Relaxed crystal structures

PbCdOCl2 (P21/c), relaxed in r2SCAN:
{"group": "P2_1/c", "cell": {"a": 6.37, "b": 12.129, "c": 5.97, "beta": 95.52}, "sites": [["Pb", "4e", 0.1717, 0.1443, 0.322], ["Cd", "4e", 0.4682, 0.6513, 0.6281], ["O", "4e", 0.3515, 0.2457, 0.5922], ["Cl", "4e", 0.089, 0.6564, 0.709], ["Cl", "4e", 0.3796, 0.5394, 0.2353]]}

Cd3O2Cl2 (P21/c), relaxed in r2SCAN:
{"group": "P2_1/c", "cell": {"a": 6.406, "b": 6.723, "c": 6.69, "beta": 115.83}, "sites": [["Cd", "2a", 0, 0, 0], ["Cd", "4e", 0.4129, 0.1284, 0.7721], ["O", "4e", 0.3321, 0.1132, 0.0635], ["Cl", "4e", 0.1925, 0.8655, 0.4334]]}

TlOCl (Pmmn), relaxed in r2SCAN:
{"group": "Pmmn", "origin": 2, "cell": {"a": 4.225, "b": 3.691, "c": 8.465}, "sites": [["Tl", "2b", 0.25, 0.75, 0.1259], ["O", "2a", 0.25, 0.25, 0.9568], ["Cl", "2a", 0.25, 0.25, 0.3442]]}

TlSrO2Cl (C2/m), relaxed in r2SCAN:
{"group": "C2/m", "cell": {"a": 11.345, "b": 4.249, "c": 8.846, "beta": 101.61}, "sites": [["Sr", "4i", 0.6133, 0, 0.2973], ["Tl", "4i", 0.134, 0, 0.9595], ["O", "4i", 0.3204, 0, 0.9499], ["O", "4i", 0.0396, 0, 0.1769], ["Cl", "4i", 0.3339, 0, 0.3614]]}

BaInO2Cl (P4mm), relaxed in r2SCAN:
{"group": "P4mm", "cell": {"a": 4.158, "c": 6.163}, "sites": [["In", "1a", 0, 0, 0], ["O", "2c", 0.5, 0, 0.0859], ["Ba", "1b", 0.5, 0.5, 0.3354], ["Cl", "1a", 0, 0, 0.5821]]}

Ba4In2O5Cl4 (P4/mmm), relaxed in r2SCAN:
{"group": "P4/mmm", "cell": {"a": 4.229, "c": 17.632}, "sites": [["O", "1a", 0, 0, 0], ["Ba", "1c", 0.5, 0.5, 0], ["In", "2g", 0, 0, 0.1175], ["O", "4i", 0, 0.5, 0.1335], ["Ba", "2h", 0.5, 0.5, 0.23], ["Cl", "2g", 0, 0, 0.2975], ["Cl", "2h", 0.5, 0.5, 0.4136], ["Ba", "1b", 0, 0, 0.5]]}

InOCl (Pmmn), relaxed in r2SCAN:
{"group": "Pmmn", "origin": 2, "cell": {"a": 4.092, "b": 3.542, "c": 8.411}, "sites": [["In", "2b", 0.25, 0.75, 0.1183], ["O", "2a", 0.25, 0.25, 0.9562], ["Cl", "2a", 0.25, 0.25, 0.3329]]}
